Relaxed structures from a DFT study of one He atom in amorphous ZrO2

They can include metastable forms, forms that only their symmetry keeps from distorting, and reference structures, such as a clean host or a free molecule. Many lattices were held, and may come from another functional. Learned potentials proposed many of the starting structures, and made any amorphous part.

A cell of the film with one added He (1 He, 72 O and 36 Zr atoms), relaxed in r2SCAN+rVV10:
109
Lattice="10.782 -0.2417 0.271 -0.2384 11.3992 0.0377 0.2715 0.0354 10.8581" pbc="T T T"
Zr 9.639 2.389 0.256
O 2.527 5.726 0.321
Zr 7.776 9.174 0.341
Zr 3.789 1.034 0.626
O 3.285 3.029 0.598
Zr 0.273 10.773 0.552
O 9.868 6.045 0.795
O 4.991 7.639 0.924
O 7.599 7.267 1.007
O 5.567 4.629 1.097
Zr 0.679 5.078 1.107
O 1.557 9.363 1.347
O 5.615 1.86 1.369
Zr 2.767 7.633 1.356
O 9.553 9.197 1.454
O 6.666 10.303 1.82
O 9.372 0.979 2.013
O 10.029 3.506 2.021
O 1.233 0.366 2.136
O 0.919 6.891 2.077
O 3.775 10.995 2.07
Zr 7.296 0.989 2.213
Zr 6.178 6.277 2.16
Zr 3.857 4.077 2.333
O 3.803 6.167 2.555
Zr 9.754 7.407 2.558
O 1.832 4.37 2.778
O 8.101 5.858 3.005
O 3.376 8.614 3.155
Zr 5.128 9.971 3.162
O 7.298 2.786 3.301
Zr 1.889 10.179 3.278
O 4.176 2.64 3.606
O 5.819 7.79 3.596
O 0.26 8.932 3.575
Zr 8.809 4.107 3.731
Zr 10.613 0.973 3.764
O 6.303 0.33 3.885
O 5.413 4.944 3.892
O 1.581 2.121 4.124
O 8.593 8.166 4.155
Zr 3.958 6.874 4.447
O 10.348 5.333 4.628
O 8.874 11.199 4.627
O 10.036 2.66 4.661
Zr 1.142 4.109 4.736
O 3.297 10.882 4.689
Zr 5.716 3.028 4.8
O 0.673 11.171 4.769
O 5.763 9.676 5.21
O 2.526 5.817 5.415
Zr 7.007 7.95 5.363
Zr 9.904 9.428 5.396
Zr 7.38 -0.102 5.743
Zr 2.404 1.22 5.726
O 8.104 4.272 5.654
O 3.205 8.341 5.755
O 7.188 1.907 5.917
O 4.415 1.623 6.067
O 2.213 3.268 6.226
O 5.172 6.724 6.208
O 10.252 7.603 6.415
O 7.95 9.424 6.361
Zr 4.132 10.062 6.419
Zr 9.493 5.686 6.57
O 5.457 3.854 6.729
O 7.678 6.672 6.738
O 10.554 3.911 6.915
O 0.974 1.376 7.239
Zr 8.521 2.794 7.251
Zr 3.037 6.841 7.274
O 10.362 9.978 7.351
O 8.621 0.527 7.536
O 2.772 11.083 7.479
O 5.75 11.257 7.458
Zr 6.228 5.488 7.68
Zr 4.949 2.163 7.931
Zr 1.083 3.337 8.036
O 1.733 8.126 8.113
O 4.286 8.857 8.094
O 8.109 4.611 8.173
O 2.154 5.177 8.204
Zr 10.517 8.194 8.378
Zr 10.41 0.127 8.63
O 7.02 2.244 8.612
O 10.141 6.136 8.569
O 3.109 2.698 8.688
O 4.4 6.221 8.713
O 9.895 2.328 8.902
Zr 7.176 0.158 9.133
Zr 2.586 9.842 9.101
O 5.344 3.947 9.283
O 0.531 10.028 9.422
O 6.8 6.536 9.452
Zr 3.406 4.51 9.708
O 9.033 8.102 9.74
O 5.276 1.039 9.838
Zr 5.28 7.928 9.784
O 6.364 9.642 9.929
O 8.679 10.74 9.943
Zr 8.758 6.005 10.071
O 0.876 3.89 10.218
O 0.315 1.088 10.273
He 0.95 7.657 10.338
O 3.351 8.427 10.356
O 2.527 11.303 10.501
Zr 6.621 3.121 10.69
O 8.41 4.039 10.836
O 7.969 1.483 10.94

A cell of the film with one added He (1 He, 72 O and 36 Zr atoms), relaxed in r2SCAN+rVV10:
109
Lattice="10.782 -0.2417 0.271 -0.2384 11.3992 0.0377 0.2715 0.0354 10.8581" pbc="T T T"
O 2.539 5.723 0.327
Zr 7.761 9.182 0.349
Zr 3.785 1.03 0.626
O 3.289 3.025 0.597
Zr 0.271 10.778 0.552
O 9.934 6.127 0.722
O 4.985 7.612 0.932
O 7.602 7.269 0.995
O 5.564 4.626 1.101
Zr 0.678 5.097 1.08
O 1.545 9.353 1.347
O 5.616 1.854 1.373
Zr 2.762 7.624 1.371
O 9.541 9.221 1.45
O 6.679 10.306 1.851
O 9.386 0.999 2.01
O 10.015 3.548 1.991
O 1.248 0.371 2.131
O 0.928 6.878 2.105
O 3.773 10.992 2.072
Zr 7.305 0.993 2.219
Zr 6.187 6.268 2.161
Zr 3.852 4.076 2.334
Zr 9.78 7.431 2.533
O 3.796 6.159 2.576
O 1.825 4.359 2.764
O 8.133 5.863 2.972
O 3.379 8.614 3.163
Zr 5.126 9.982 3.179
O 7.308 2.786 3.302
Zr 1.9 10.185 3.275
O 4.18 2.651 3.618
O 5.824 7.79 3.585
O 0.271 8.938 3.565
Zr 8.817 4.114 3.724
Zr 10.629 0.974 3.759
O 6.304 0.338 3.897
O 5.447 4.946 3.888
O 1.597 2.114 4.127
O 8.611 8.166 4.126
Zr 3.955 6.884 4.461
O 9.125 -0.182 4.582
O 10.06 2.675 4.627
O 10.355 5.331 4.637
Zr 1.149 4.108 4.727
O 3.312 10.876 4.69
Zr 5.729 3.032 4.8
O 0.686 11.168 4.768
O 5.764 9.664 5.221
Zr 7.027 7.946 5.325
O 2.528 5.814 5.415
Zr 9.921 9.429 5.391
O 8.11 4.258 5.645
Zr 7.389 -0.103 5.739
Zr 2.405 1.217 5.735
O 3.178 8.344 5.773
O 7.185 1.905 5.926
O 4.418 1.607 6.081
O 2.213 3.263 6.227
O 5.168 6.736 6.211
O 7.985 9.431 6.302
O 10.258 7.604 6.414
Zr 4.128 10.06 6.432
Zr 9.496 5.682 6.562
O 5.453 3.858 6.727
O 7.675 6.657 6.701
O 10.547 3.9 6.912
O 0.965 1.373 7.238
Zr 8.517 2.796 7.257
Zr 3.022 6.842 7.288
O 10.371 9.975 7.353
O 8.618 0.525 7.537
O 2.748 11.061 7.482
O 5.765 11.22 7.467
Zr 6.22 5.491 7.678
Zr 4.945 2.174 7.936
Zr 1.079 3.332 8.032
He 6.731 8.523 7.976
O 4.244 8.851 8.11
O 8.098 4.613 8.166
O 2.152 5.167 8.198
O 1.704 8.075 8.191
Zr 10.499 8.188 8.387
Zr 10.402 0.122 8.629
O 7.016 2.244 8.618
O 10.123 6.134 8.559
O 3.106 2.692 8.688
O 4.39 6.225 8.717
O 9.889 2.331 8.905
Zr 7.162 0.163 9.144
Zr 2.562 9.818 9.113
O 5.338 3.949 9.282
O 0.506 10.015 9.436
O 6.777 6.51 9.468
Zr 3.4 4.506 9.707
O 8.973 8.118 9.7
O 5.268 1.05 9.837
Zr 5.268 7.929 9.807
O 8.659 10.74 9.939
O 6.314 9.677 10.01
Zr 8.745 6.014 10.061
O 0.887 3.887 10.209
O 0.309 1.086 10.268
O 3.342 8.414 10.375
O 2.525 11.294 10.501
Zr 6.617 3.126 10.695
O 8.408 4.057 10.836
O 7.971 1.495 10.949
Zr 9.911 2.433 11.109

A cell of the film with one added He (1 He, 72 O and 36 Zr atoms), relaxed in r2SCAN+rVV10:
109
Lattice="10.782 -0.2417 0.271 -0.2384 11.3992 0.0377 0.2715 0.0354 10.8581" pbc="T T T"
O 2.54 5.73 0.312
Zr 7.76 9.172 0.34
Zr 3.816 1.025 0.614
O 3.357 3.035 0.568
Zr 0.265 10.748 0.561
O 9.939 6.155 0.718
O 4.999 7.64 0.924
O 7.595 7.258 0.98
O 5.586 4.638 1.1
Zr 0.668 5.123 1.066
He 1.196 2.399 1.344
O 5.63 1.853 1.371
Zr 2.771 7.626 1.358
O 1.542 9.331 1.354
O 9.528 9.211 1.47
O 6.665 10.313 1.82
O 9.38 1.038 2.04
O 9.983 3.604 1.973
O 0.932 6.88 2.11
O 3.769 10.994 2.071
O 1.186 0.282 2.182
Zr 7.307 0.997 2.219
Zr 6.188 6.287 2.159
Zr 3.865 4.087 2.324
O 3.811 6.169 2.557
Zr 9.777 7.427 2.564
O 1.835 4.364 2.752
O 8.134 5.879 2.98
O 3.384 8.609 3.159
Zr 5.126 9.981 3.166
O 7.295 2.795 3.304
Zr 1.882 10.15 3.301
O 4.177 2.651 3.6
O 5.825 7.796 3.593
O 0.257 8.913 3.598
Zr 8.81 4.119 3.718
Zr 10.607 0.944 3.789
O 6.307 0.335 3.89
O 5.43 4.949 3.888
O 1.586 2.094 4.113
O 8.596 8.168 4.166
Zr 3.957 6.878 4.45
O 10.056 2.677 4.612
O 10.353 5.333 4.634
O 8.869 11.19 4.644
Zr 1.145 4.104 4.705
O 3.298 10.877 4.692
Zr 5.719 3.032 4.794
O 0.673 11.147 4.808
O 5.755 9.677 5.215
O 2.531 5.811 5.405
Zr 7.005 7.953 5.365
Zr 9.901 9.415 5.426
O 8.106 4.266 5.648
Zr 2.398 1.213 5.732
Zr 7.371 -0.104 5.751
O 3.179 8.341 5.764
O 7.183 1.906 5.924
O 4.411 1.617 6.066
O 2.2 3.261 6.209
O 5.171 6.735 6.205
O 10.267 7.598 6.427
O 7.942 9.423 6.374
Zr 4.123 10.059 6.426
Zr 9.494 5.68 6.563
O 5.451 3.856 6.722
O 7.68 6.668 6.728
O 10.539 3.894 6.907
O 0.97 1.371 7.249
Zr 8.517 2.797 7.256
Zr 3.026 6.837 7.278
O 10.355 9.968 7.378
O 8.621 0.525 7.542
O 2.756 11.067 7.486
O 5.745 11.255 7.463
Zr 6.226 5.49 7.673
Zr 4.955 2.164 7.922
Zr 1.078 3.339 8.023
O 4.273 8.851 8.097
O 8.1 4.611 8.167
O 2.157 5.167 8.184
O 1.727 8.083 8.188
Zr 10.518 8.18 8.397
Zr 10.408 0.125 8.647
O 7.02 2.244 8.618
O 10.131 6.127 8.562
O 3.115 2.694 8.674
O 4.394 6.22 8.708
O 9.893 2.328 8.909
Zr 7.178 0.158 9.133
Zr 2.576 9.831 9.116
O 5.351 3.953 9.273
O 6.792 6.542 9.435
O 0.524 10.011 9.44
Zr 3.411 4.507 9.696
O 9.004 8.118 9.716
O 5.281 1.028 9.832
Zr 5.277 7.928 9.782
O 6.353 9.646 9.93
O 8.67 10.743 9.956
Zr 8.751 6.02 10.06
O 0.881 3.901 10.194
O 0.298 1.076 10.297
O 3.354 8.43 10.368
O 2.522 11.299 10.519
Zr 6.619 3.131 10.692
O 8.407 4.064 10.824
O 7.98 1.501 10.945
Zr 9.906 2.446 11.108

A cell of the film with one added He (1 He, 72 O and 36 Zr atoms), relaxed in r2SCAN+rVV10:
109
Lattice="10.782 -0.2417 0.271 -0.2384 11.3992 0.0377 0.2715 0.0354 10.8581" pbc="T T T"
Zr 9.637 2.396 0.262
O 2.539 5.72 0.34
Zr 7.746 9.182 0.32
Zr 0.272 10.781 0.549
Zr 3.784 1.035 0.622
O 3.283 3.028 0.606
O 9.926 6.101 0.698
O 5.02 7.646 0.931
O 5.565 4.636 1.103
Zr 0.674 5.103 1.09
O 7.658 7.292 1.059
O 1.567 9.374 1.33
O 5.612 1.862 1.374
Zr 2.752 7.633 1.37
O 9.527 9.239 1.411
O 6.656 10.31 1.814
O 9.375 1.003 2.022
O 10.024 3.54 2.012
O 1.246 0.39 2.123
O 0.887 6.917 2.068
O 3.769 11 2.074
Zr 7.295 0.993 2.216
Zr 6.195 6.28 2.161
Zr 3.85 4.089 2.333
Zr 9.707 7.443 2.49
O 3.798 6.176 2.568
O 1.827 4.383 2.784
O 8.134 5.837 2.977
O 3.364 8.617 3.167
Zr 5.124 9.971 3.165
O 7.298 2.788 3.309
Zr 1.891 10.204 3.261
O 0.178 9.048 3.475
O 4.179 2.665 3.616
O 5.824 7.788 3.599
Zr 8.821 4.098 3.734
Zr 10.619 0.964 3.768
O 6.299 0.326 3.885
O 5.437 4.966 3.893
O 1.591 2.111 4.131
O 8.584 8.135 4.155
He 1.284 7.324 4.445
Zr 3.985 6.864 4.463
O 8.867 11.206 4.626
O 10.043 2.649 4.663
Zr 1.154 4.087 4.744
O 10.365 5.3 4.653
O 3.296 10.873 4.698
Zr 5.72 3.047 4.805
O 0.679 11.171 4.778
O 5.755 9.671 5.213
Zr 7.007 7.949 5.377
Zr 9.891 9.43 5.386
O 2.624 5.744 5.465
Zr 7.369 -0.098 5.741
Zr 2.4 1.204 5.745
O 8.1 4.278 5.658
O 3.199 8.316 5.776
O 7.179 1.912 5.921
O 4.41 1.626 6.075
O 2.206 3.244 6.245
O 5.21 6.741 6.218
O 10.271 7.608 6.396
O 7.949 9.432 6.356
Zr 4.123 10.043 6.426
Zr 9.502 5.684 6.56
O 5.455 3.867 6.735
O 7.699 6.685 6.761
O 10.551 3.899 6.926
O 0.973 1.364 7.259
Zr 8.523 2.794 7.253
Zr 3.036 6.82 7.292
O 10.362 9.978 7.348
O 8.616 0.532 7.528
O 2.752 11.052 7.48
O 5.743 11.25 7.457
Zr 6.242 5.494 7.687
Zr 4.95 2.174 7.933
Zr 1.079 3.326 8.048
O 4.269 8.844 8.107
O 8.114 4.614 8.184
O 2.151 5.163 8.221
O 1.714 8.078 8.172
Zr 10.508 8.194 8.376
O 10.146 6.135 8.545
Zr 10.398 0.121 8.63
O 7.021 2.25 8.614
O 3.112 2.689 8.702
O 4.403 6.211 8.718
O 9.886 2.327 8.908
Zr 7.163 0.164 9.125
Zr 2.568 9.815 9.113
O 5.344 3.946 9.29
O 0.513 10.017 9.429
O 6.794 6.532 9.475
Zr 3.406 4.501 9.718
O 8.995 8.103 9.706
O 5.278 1.049 9.84
Zr 5.27 7.921 9.79
O 6.341 9.647 9.919
O 8.658 10.748 9.934
Zr 8.769 6.001 10.037
O 0.877 3.884 10.224
O 0.306 1.087 10.272
O 3.344 8.402 10.368
O 2.531 11.301 10.487
Zr 6.622 3.126 10.697
O 8.411 4.053 10.843
O 7.97 1.493 10.949

A cell of the film with one added He (1 He, 72 O and 36 Zr atoms), relaxed in r2SCAN+rVV10:
109
Lattice="10.782 -0.2417 0.271 -0.2384 11.3992 0.0377 0.2715 0.0354 10.8581" pbc="T T T"
Zr 9.661 2.382 0.273
O 2.563 5.7 0.345
Zr 7.776 9.147 0.347
He 4.479 10.18 0.258
O 3.292 3.012 0.618
Zr 0.271 10.757 0.573
Zr 3.791 1.035 0.655
O 9.956 6.099 0.753
O 5.021 7.636 0.927
O 7.624 7.237 1.006
O 5.58 4.626 1.102
Zr 0.704 5.079 1.105
O 5.625 1.86 1.389
Zr 2.778 7.613 1.375
O 1.576 9.35 1.359
O 9.551 9.192 1.476
O 6.623 10.308 1.806
O 9.38 0.983 2.033
O 10.045 3.522 2.021
O 0.95 6.872 2.117
O 1.216 0.348 2.157
Zr 7.307 0.981 2.223
Zr 6.197 6.269 2.172
O 3.731 11.078 2.202
Zr 3.88 4.073 2.352
O 3.829 6.165 2.578
Zr 9.788 7.407 2.568
O 1.856 4.356 2.791
O 8.142 5.849 2.996
O 3.396 8.62 3.17
Zr 5.119 9.994 3.21
O 7.318 2.773 3.313
Zr 1.903 10.185 3.3
O 4.186 2.641 3.635
O 5.836 7.787 3.608
O 0.272 8.926 3.583
Zr 8.825 4.099 3.739
Zr 10.619 0.956 3.788
O 6.324 0.329 3.911
O 5.455 4.925 3.89
O 1.596 2.098 4.142
O 8.611 8.148 4.171
Zr 3.973 6.885 4.468
O 10.37 5.316 4.646
O 8.885 11.184 4.65
O 10.056 2.656 4.664
Zr 1.162 4.092 4.743
O 3.297 10.857 4.748
Zr 5.739 3.011 4.812
O 0.682 11.155 4.794
O 5.769 9.668 5.238
O 2.551 5.802 5.43
Zr 7.021 7.94 5.375
Zr 9.921 9.407 5.418
O 8.116 4.26 5.662
Zr 7.396 -0.119 5.77
Zr 2.413 1.203 5.75
O 3.206 8.328 5.788
O 7.21 1.891 5.937
O 4.426 1.593 6.093
O 2.226 3.252 6.242
O 5.197 6.717 6.212
O 10.281 7.586 6.427
O 7.967 9.409 6.377
Zr 4.142 10.056 6.467
Zr 9.513 5.67 6.576
O 5.471 3.832 6.739
O 7.699 6.66 6.746
O 10.565 3.889 6.929
O 0.981 1.36 7.257
Zr 8.541 2.781 7.267
Zr 3.042 6.819 7.293
O 10.38 9.959 7.375
O 2.768 11.049 7.529
O 5.761 11.248 7.486
O 8.635 0.499 7.566
Zr 6.253 5.465 7.677
Zr 4.969 2.14 7.953
Zr 1.095 3.32 8.05
O 4.285 8.829 8.123
O 8.126 4.591 8.179
O 2.167 5.153 8.217
O 1.73 8.067 8.185
Zr 10.528 8.17 8.399
O 7.043 2.23 8.627
O 10.149 6.116 8.572
Zr 10.429 0.106 8.655
O 3.123 2.674 8.705
O 4.418 6.189 8.71
O 9.909 2.311 8.922
Zr 2.579 9.796 9.144
Zr 7.205 0.142 9.156
O 5.356 3.923 9.294
O 6.814 6.494 9.459
O 0.531 9.999 9.453
Zr 3.42 4.486 9.718
O 9.036 8.091 9.742
Zr 5.299 7.878 9.782
O 6.456 9.558 9.842
O 5.302 1.031 9.866
O 8.707 10.745 9.997
Zr 8.781 5.995 10.081
O 0.897 3.876 10.228
O 0.342 1.078 10.295
O 3.349 8.355 10.363
O 2.544 11.281 10.532
Zr 6.638 3.113 10.702
O 8.433 4.04 10.853
O 7.984 1.483 10.959

A cell of the film with one added He (1 He, 72 O and 36 Zr atoms), relaxed in r2SCAN+rVV10:
109
Lattice="10.782 -0.2417 0.271 -0.2384 11.3992 0.0377 0.2715 0.0354 10.8581" pbc="T T T"
O 2.516 5.735 0.291
Zr 7.719 9.163 0.32
Zr 3.752 1.034 0.591
O 3.234 3.024 0.579
Zr 0.229 10.73 0.554
O 9.937 6.12 0.725
O 4.983 7.638 0.912
O 7.579 7.249 0.967
O 5.544 4.637 1.068
Zr 0.672 5.086 1.067
O 5.568 1.909 1.331
Zr 2.756 7.621 1.348
O 1.517 9.333 1.339
O 9.489 9.188 1.472
O 6.505 10.371 1.658
O 9.313 0.991 2.045
O 10.018 3.527 1.983
O 1.177 0.336 2.132
Zr 6.175 6.269 2.139
O 0.928 6.862 2.113
O 3.713 11.019 2.07
Zr 7.239 1.016 2.166
Zr 3.853 4.062 2.308
O 3.795 6.155 2.538
Zr 9.786 7.391 2.565
O 1.828 4.352 2.75
O 8.12 5.821 2.919
O 3.368 8.607 3.14
Zr 5.09 9.981 3.138
O 7.259 2.796 3.281
He 7.932 9.833 3.264
Zr 1.882 10.184 3.269
O 4.177 2.654 3.608
O 5.839 7.799 3.567
O 0.234 8.948 3.556
Zr 8.795 4.095 3.704
Zr 10.597 0.95 3.779
O 6.351 0.283 3.856
O 5.418 4.965 3.884
O 1.573 2.095 4.109
O 8.66 7.97 4.266
Zr 3.959 6.86 4.43
O 10.035 2.666 4.628
O 10.339 5.317 4.611
O 9.169 -0.182 4.711
Zr 1.133 4.097 4.697
O 3.322 10.862 4.666
Zr 5.713 3.053 4.802
O 0.705 11.14 4.786
O 5.754 9.66 5.197
O 2.533 5.795 5.388
Zr 6.991 7.92 5.375
Zr 9.917 9.385 5.436
O 8.071 4.281 5.627
Zr 7.371 -0.116 5.75
Zr 2.388 1.204 5.725
O 3.174 8.32 5.746
O 7.176 1.899 5.9
O 4.4 1.617 6.055
O 2.178 3.25 6.207
O 5.184 6.726 6.185
O 7.947 9.403 6.34
O 10.322 7.573 6.439
Zr 4.124 10.038 6.408
Zr 9.479 5.683 6.547
O 5.43 3.853 6.724
O 7.68 6.681 6.783
O 10.516 3.899 6.899
O 0.949 1.355 7.239
Zr 8.498 2.788 7.242
Zr 3.009 6.83 7.261
O 10.352 9.95 7.377
O 5.734 11.238 7.442
O 2.752 11.056 7.46
O 8.593 0.508 7.552
Zr 6.215 5.48 7.675
Zr 4.924 2.151 7.919
Zr 1.052 3.326 8.011
O 4.249 8.826 8.078
O 8.075 4.582 8.162
O 2.13 5.158 8.171
O 1.717 8.064 8.197
Zr 10.509 8.16 8.407
Zr 10.385 0.112 8.638
O 6.989 2.233 8.596
O 10.106 6.111 8.564
O 3.082 2.677 8.669
O 4.372 6.206 8.688
O 9.874 2.318 8.897
Zr 7.147 0.143 9.13
Zr 2.561 9.825 9.099
O 5.309 3.933 9.268
O 0.503 9.998 9.436
O 6.766 6.498 9.456
Zr 3.37 4.495 9.685
O 8.98 8.108 9.709
O 5.242 1.001 9.813
Zr 5.254 7.903 9.768
O 6.354 9.597 9.845
O 8.65 10.74 9.964
Zr 8.739 6.013 10.07
O 0.87 3.878 10.191
O 0.277 1.065 10.289
O 3.343 8.44 10.364
O 2.489 11.289 10.494
Zr 6.617 3.146 10.658
O 8.408 4.059 10.837
O 7.949 1.507 10.917
Zr 9.899 2.422 11.106

A cell of the film with one added He (1 He, 72 O and 36 Zr atoms), relaxed in r2SCAN+rVV10:
109
Lattice="10.8604 0.1515 -0.11 0.1508 10.7587 0.045 -0.1126 0.0447 11.4632" pbc="T T T"
O 2 2.833 0.245
O 10.154 8.817 0.199
Zr 8.143 9.264 0.299
O 0.175 0.552 0.426
O 10.061 3.061 0.399
Zr 10.338 5.08 0.46
Zr 6.923 5.76 0.535
Zr 3.564 7.569 0.768
O 6.137 3.813 1.2
He 3.67 4.303 1.221
O 6.707 10.452 1.161
O 7.718 7.586 1.289
Zr 4.705 10.627 1.387
O 1.77 9.001 1.583
Zr 0.935 1.919 1.681
O 8.592 4.924 1.795
O 10.577 6.742 1.854
O 9.064 10.302 1.894
O 2.765 0.794 2.129
O 2.852 6.41 2.24
Zr 10.623 8.927 2.326
O 0.442 4.039 2.384
O 4.36 8.73 2.457
O 6.189 6.106 2.671
O 5.37 1.08 2.926
Zr 7.443 0.435 2.962
O 10.231 1.786 2.972
O 7.636 2.488 3.05
Zr 8.519 6.563 3.113
Zr 1.276 5.783 3.238
Zr 6.097 3.956 3.261
Zr 9.411 3.568 3.409
O 4.198 3.571 3.631
O 9.236 8.365 3.643
Zr 2.513 9.069 3.607
Zr 3.607 1.683 3.815
O 6.702 9.464 3.835
O 0.781 10.205 3.778
O 1.044 7.695 3.924
Zr 5.486 7.707 4.078
O 7.831 4.8 4.198
O 1.675 2.32 4.253
O 10.174 5.623 4.271
O 3.649 10.438 4.655
O 8.827 10.87 4.726
O 7.412 7.144 4.8
Zr 10.602 0.93 4.896
O 3.554 7.809 4.92
O 1.887 5.221 5.154
O 9.682 2.819 5.295
O 5.22 6.009 5.297
Zr 8.086 9.034 5.376
O 6.257 3.493 5.519
O 3.764 1.887 5.943
Zr 2.104 3.288 6.05
Zr 7.058 5.389 6.026
O 5.864 8.805 6.146
Zr 10.761 6.184 6.188
O 9.789 7.98 6.165
Zr 3.451 6.35 6.399
Zr 4.658 10.464 6.431
O 6.086 0.947 6.667
O 0.794 1.755 6.653
O 10.915 10.343 6.728
O 3.697 4.325 6.905
O 9.037 4.989 6.865
Zr 5.252 2.877 7.084
O 1.595 6.894 7.175
O 0.743 4.303 7.313
Zr 9.944 3.175 7.396
O 7.55 6.921 7.42
O 8.068 9.628 7.394
O 3.08 10.38 7.678
O 8.772 1.594 7.939
O 6.26 4.649 7.893
O 4.598 7.066 7.995
Zr 10.006 8.981 7.956
Zr 1.121 0.412 8.221
Zr 6.376 8.245 8.316
Zr 7.224 0.53 8.542
O 10.102 6.872 8.517
O 5.43 10.073 8.533
O 2.919 2.014 8.627
O 5.673 1.888 8.96
Zr 8.246 5.578 8.99
O 0.96 8.74 9.029
O 0.399 2.248 9.162
O 9.134 3.797 9.231
O 2.852 5.44 9.204
Zr 1.248 6.655 9.276
Zr 4.922 5.514 9.449
O 10.331 10.687 9.459
Zr 3.899 0.381 9.58
O 6.596 6.882 9.811
O 7.606 9.454 9.791
Zr 2.183 3.505 9.909
O 1.999 0.109 10.111
O 4.289 3.718 10.217
Zr 9.693 1.859 10.304
O 6.753 4.514 10.335
O 7.678 1.434 10.515
O 0.65 5.041 10.464
Zr 5.984 2.721 10.944
O 8.75 6.04 10.922
O 1.919 7.574 10.974
Zr 0.891 9.535 11.029
O 4.534 1.295 11.318
O 4.132 9.445 11.271
O 4.79 6.322 11.437

A cell of the film with one added He (1 He, 72 O and 36 Zr atoms), relaxed in r2SCAN+rVV10:
109
Lattice="10.8604 0.1515 -0.11 0.1508 10.7587 0.045 -0.1126 0.0447 11.4632" pbc="T T T"
O 10.181 8.8 0.191
O 2.041 2.883 0.32
Zr 8.174 9.245 0.263
O 10.066 3.057 0.413
O 0.202 0.559 0.452
Zr 10.335 5.077 0.462
Zr 6.926 5.767 0.537
Zr 3.551 7.538 0.763
O 6.708 10.398 1.117
O 6.119 3.83 1.194
O 7.744 7.59 1.287
Zr 4.705 10.599 1.362
O 1.776 8.986 1.585
Zr 0.949 1.925 1.717
O 8.583 4.917 1.801
O 10.564 6.731 1.856
O 9.066 10.272 1.869
O 2.827 6.273 2.122
O 2.764 0.735 2.155
Zr 10.636 8.904 2.314
O 0.406 4.034 2.403
O 4.35 8.698 2.437
O 6.203 6.119 2.67
Zr 7.437 0.417 2.926
O 5.381 1.058 2.888
O 10.231 1.776 2.99
O 7.634 2.479 3.032
Zr 8.532 6.559 3.116
Zr 6.111 3.966 3.247
Zr 1.288 5.761 3.228
Zr 9.409 3.556 3.413
O 4.221 3.564 3.593
Zr 2.519 9.109 3.598
O 9.274 8.354 3.662
Zr 3.632 1.68 3.804
O 6.712 9.449 3.821
O 0.768 10.197 3.812
O 1.084 7.684 3.872
Zr 5.494 7.709 4.067
O 1.712 2.355 4.208
O 7.841 4.797 4.203
O 10.182 5.634 4.29
O 3.69 10.435 4.659
O 8.799 10.876 4.695
O 7.425 7.143 4.805
Zr 10.552 0.906 4.93
O 3.556 7.776 4.855
O 1.919 5.222 5.134
O 9.675 2.813 5.31
O 5.235 6.004 5.289
Zr 8.116 9.028 5.364
O 6.255 3.498 5.525
O 3.761 1.899 5.931
Zr 2.102 3.286 6.03
Zr 7.065 5.388 6.026
He 1.748 9.034 6.006
O 5.813 8.795 6.143
Zr 10.746 6.213 6.198
O 9.8 8.012 6.245
Zr 3.455 6.34 6.359
Zr 4.659 10.479 6.442
O 0.817 1.741 6.638
O 6.067 0.969 6.679
O 10.752 10.411 6.816
O 3.688 4.332 6.906
O 9.038 5.001 6.88
Zr 5.239 2.898 7.091
O 1.611 6.854 7.187
O 0.736 4.306 7.284
O 7.997 9.694 7.306
Zr 9.955 3.191 7.406
O 7.567 6.941 7.414
O 3.089 10.398 7.694
O 6.259 4.667 7.894
O 8.766 1.615 7.958
O 4.588 7.056 7.983
Zr 9.844 8.996 8.116
Zr 1.079 0.396 8.218
Zr 6.351 8.236 8.275
Zr 7.223 0.55 8.523
O 2.941 2.048 8.649
O 10.07 6.884 8.579
O 5.471 10.078 8.598
O 5.689 1.922 8.96
Zr 8.24 5.586 8.999
O 0.908 8.755 9.003
O 0.4 2.25 9.166
O 9.136 3.806 9.245
O 2.848 5.442 9.246
Zr 1.237 6.671 9.268
Zr 4.916 5.523 9.455
O 10.338 10.712 9.51
Zr 3.887 0.404 9.574
O 7.876 9.361 9.665
O 6.585 6.906 9.804
Zr 2.195 3.519 9.956
O 1.99 0.126 10.101
O 4.296 3.73 10.246
Zr 9.689 1.868 10.318
O 6.754 4.523 10.335
O 7.674 1.395 10.528
O 0.644 5.045 10.466
Zr 5.981 2.728 10.947
O 8.741 6.041 10.933
O 1.924 7.602 10.943
Zr 0.91 9.549 11.031
O 4.536 1.296 11.32
O 4.107 9.444 11.254
O 4.804 6.328 11.436
